Relaxed crystal structures

Ti2ReB3 (Cmcm), relaxed in r2SCAN:
{"group": "Cmcm", "cell": {"a": 3.15, "b": 8.352, "c": 9.141}, "sites": [["Re", "4c", 0, 0.1433, 0.25], ["Ti", "8f", 0, 0.1489, 0.5835], ["B", "4c", 0, 0.4347, 0.25], ["B", "8f", 0, 0.4421, 0.5842]]}
